Relaxed structures: Ba2ZrS2Te2

In Ba2ZrS2Te2, a fraction x of the Ba atoms was replaced by Sr. Every composition used one cell of 14 atoms with 4 of these sites, and the atoms and the lattice relaxed.

Ba2ZrS2Te2 (I4/mmm), relaxed in N12 (VASP):
{"group": "I4/mmm", "cell": {"a": 4.976, "c": 17.258}, "sites": [["Ba", "4e", 0, 0, 0.3717], ["S", "4c", 0, 0.5, 0], ["Te", "4e", 0, 0, 0.1683], ["Zr", "2a", 0, 0, 0]]}

Ba3SrZr2S4Te4 (Amm2), relaxed in PBEsol (VASP):
{"group": "Amm2", "cell": {"a": 7.02, "b": 7.02, "c": 17.04}, "sites": [["Ba", "2a", 0, 0, 0.3705], ["Ba", "2b", 0.5, 0, 0.1299], ["Ba", "2b", 0.5, 0, 0.8715], ["S", "8f", 0.2486, 0.2488, 0.5007], ["Sr", "2a", 0, 0, 0.6275], ["Te", "2a", 0, 0, 0.1694], ["Te", "2a", 0, 0, 0.827], ["Te", "2b", 0.5, 0, 0.3304], ["Te", "2b", 0.5, 0, 0.6707], ["Zr", "2a", 0, 0, 0.9991], ["Zr", "2b", 0.5, 0, 0.5013]]}

Ba3SrZr2S4Te4 (Amm2), relaxed in r2SCAN (VASP):
{"group": "Amm2", "cell": {"a": 7.109, "b": 7.108, "c": 17.421}, "sites": [["Ba", "2a", 0, 0, 0.6312], ["Ba", "2b", 0.5, 0, 0.1306], ["Ba", "2b", 0.5, 0, 0.8684], ["S", "8f", 0.2484, 0.2487, 0.4992], ["Sr", "2a", 0, 0, 0.371], ["Te", "2a", 0, 0, 0.1708], ["Te", "2a", 0, 0, 0.8325], ["Te", "2b", 0.5, 0, 0.3316], ["Te", "2b", 0.5, 0, 0.6677], ["Zr", "2a", 0, 0, 0.0004], ["Zr", "2b", 0.5, 0, 0.499]]}

Ba3SrZr2S4Te4 (Amm2), relaxed in N12 (VASP):
{"group": "Amm2", "cell": {"a": 7.008, "b": 7.008, "c": 17.141}, "sites": [["Ba", "2a", 0, 0, 0.3712], ["Ba", "2b", 0.5, 0, 0.1294], ["Ba", "2b", 0.5, 0, 0.8722], ["S", "8f", 0.2485, 0.2487, 0.5008], ["Sr", "2a", 0, 0, 0.6251], ["Te", "2a", 0, 0, 0.1682], ["Te", "2a", 0, 0, 0.8285], ["Te", "2b", 0.5, 0, 0.3319], ["Te", "2b", 0.5, 0, 0.6695], ["Zr", "2a", 0, 0, 0.9992], ["Zr", "2b", 0.5, 0, 0.5015]]}

BaSrZrS2Te2 (Cmcm), unstable to distortion according to a learned potential, relaxed in PBEsol (VASP):
{"group": "Cmcm", "cell": {"a": 6.994, "b": 16.926, "c": 6.993}, "sites": [["Ba", "4c", 0, 0.3802, 0.25], ["S", "8d", 0.25, 0.25, 0], ["Sr", "4c", 0, 0.1231, 0.25], ["Te", "4c", 0, 0.0758, 0.75], ["Te", "4c", 0, 0.4192, 0.75], ["Zr", "4c", 0, 0.2474, 0.75]]}

BaSrZrS2Te2 (Cmcm), unstable to distortion according to a learned potential, relaxed in r2SCAN (VASP):
{"group": "Cmcm", "cell": {"a": 7.078, "b": 17.299, "c": 7.079}, "sites": [["Ba", "4c", 0, 0.1182, 0.25], ["S", "8d", 0.25, 0.25, 0], ["Sr", "4c", 0, 0.3792, 0.25], ["Te", "4c", 0, 0.0825, 0.75], ["Te", "4c", 0, 0.4217, 0.75], ["Zr", "4c", 0, 0.2517, 0.75]]}

BaSrZrS2Te2 (Cmcm), unstable to distortion according to a learned potential, relaxed in N12 (VASP):
{"group": "Cmcm", "cell": {"a": 6.978, "b": 17.012, "c": 6.976}, "sites": [["Ba", "4c", 0, 0.3795, 0.25], ["S", "8d", 0.25, 0.25, 0], ["Sr", "4c", 0, 0.1249, 0.25], ["Te", "4c", 0, 0.0771, 0.75], ["Te", "4c", 0, 0.4181, 0.75], ["Zr", "4c", 0, 0.2476, 0.75]]}

BaSr3Zr2S4Te4 (Amm2), unstable to distortion according to a learned potential, relaxed in PBEsol (VASP):
{"group": "Amm2", "cell": {"a": 6.967, "b": 6.968, "c": 16.807}, "sites": [["Ba", "2b", 0.5, 0, 0.1295], ["S", "8f", 0.2485, 0.2487, 0.4993], ["Sr", "2a", 0, 0, 0.3713], ["Sr", "2a", 0, 0, 0.627], ["Sr", "2b", 0.5, 0, 0.8723], ["Te", "2a", 0, 0, 0.1726], ["Te", "2a", 0, 0, 0.826], ["Te", "2b", 0.5, 0, 0.33], ["Te", "2b", 0.5, 0, 0.6742], ["Zr", "2a", 0, 0, 0.9982], ["Zr", "2b", 0.5, 0, 0.5014]]}

BaSr3Zr2S4Te4 (Amm2), unstable to distortion according to a learned potential, relaxed in r2SCAN (VASP):
{"group": "Amm2", "cell": {"a": 7.048, "b": 7.047, "c": 17.169}, "sites": [["Ba", "2b", 0.5, 0, 0.8686], ["S", "8f", 0.2484, 0.2486, 0.5007], ["Sr", "2a", 0, 0, 0.3707], ["Sr", "2a", 0, 0, 0.6303], ["Sr", "2b", 0.5, 0, 0.13], ["Te", "2a", 0, 0, 0.1716], ["Te", "2a", 0, 0, 0.8291], ["Te", "2b", 0.5, 0, 0.3281], ["Te", "2b", 0.5, 0, 0.6683], ["Zr", "2a", 0, 0, 0.0012], ["Zr", "2b", 0.5, 0, 0.4992]]}

BaSr3Zr2S4Te4 (Amm2), unstable to distortion according to a learned potential, relaxed in N12 (VASP):
{"group": "Amm2", "cell": {"a": 6.946, "b": 6.947, "c": 16.868}, "sites": [["Ba", "2b", 0.5, 0, 0.1287], ["S", "8f", 0.2485, 0.2487, 0.4992], ["Sr", "2a", 0, 0, 0.3733], ["Sr", "2a", 0, 0, 0.6254], ["Sr", "2b", 0.5, 0, 0.8738], ["Te", "2a", 0, 0, 0.1719], ["Te", "2a", 0, 0, 0.827], ["Te", "2b", 0.5, 0, 0.3306], ["Te", "2b", 0.5, 0, 0.6731], ["Zr", "2a", 0, 0, 0.9985], ["Zr", "2b", 0.5, 0, 0.5009]]}

Sr2ZrS2Te2 (I4/mmm), relaxed in HSE06 (VASP):
{"group": "I4/mmm", "cell": {"a": 4.945, "c": 16.996}, "sites": [["S", "4c", 0, 0.5, 0], ["Sr", "4e", 0, 0, 0.3696], ["Te", "4e", 0, 0, 0.1713], ["Zr", "2a", 0, 0, 0]]}

Sr2ZrS2Te2 (I4/mmm), relaxed in PBEsol (VASP):
{"group": "I4/mmm", "cell": {"a": 4.908, "c": 16.682}, "sites": [["S", "4c", 0, 0.5, 0], ["Sr", "4e", 0, 0, 0.3722], ["Te", "4e", 0, 0, 0.1738], ["Zr", "2a", 0, 0, 0]]}

Sr2ZrS2Te2 (I4/mmm), relaxed in r2SCAN (VASP):
{"group": "I4/mmm", "cell": {"a": 4.961, "c": 17.036}, "sites": [["S", "4c", 0, 0.5, 0], ["Sr", "4e", 0, 0, 0.3699], ["Te", "4e", 0, 0, 0.1717], ["Zr", "2a", 0, 0, 0]]}

Sr2ZrS2Te2 (I4/mmm), relaxed in N12 (VASP):
{"group": "I4/mmm", "cell": {"a": 4.891, "c": 16.727}, "sites": [["S", "4c", 0, 0.5, 0], ["Sr", "4e", 0, 0, 0.3735], ["Te", "4e", 0, 0, 0.1731], ["Zr", "2a", 0, 0, 0]]}
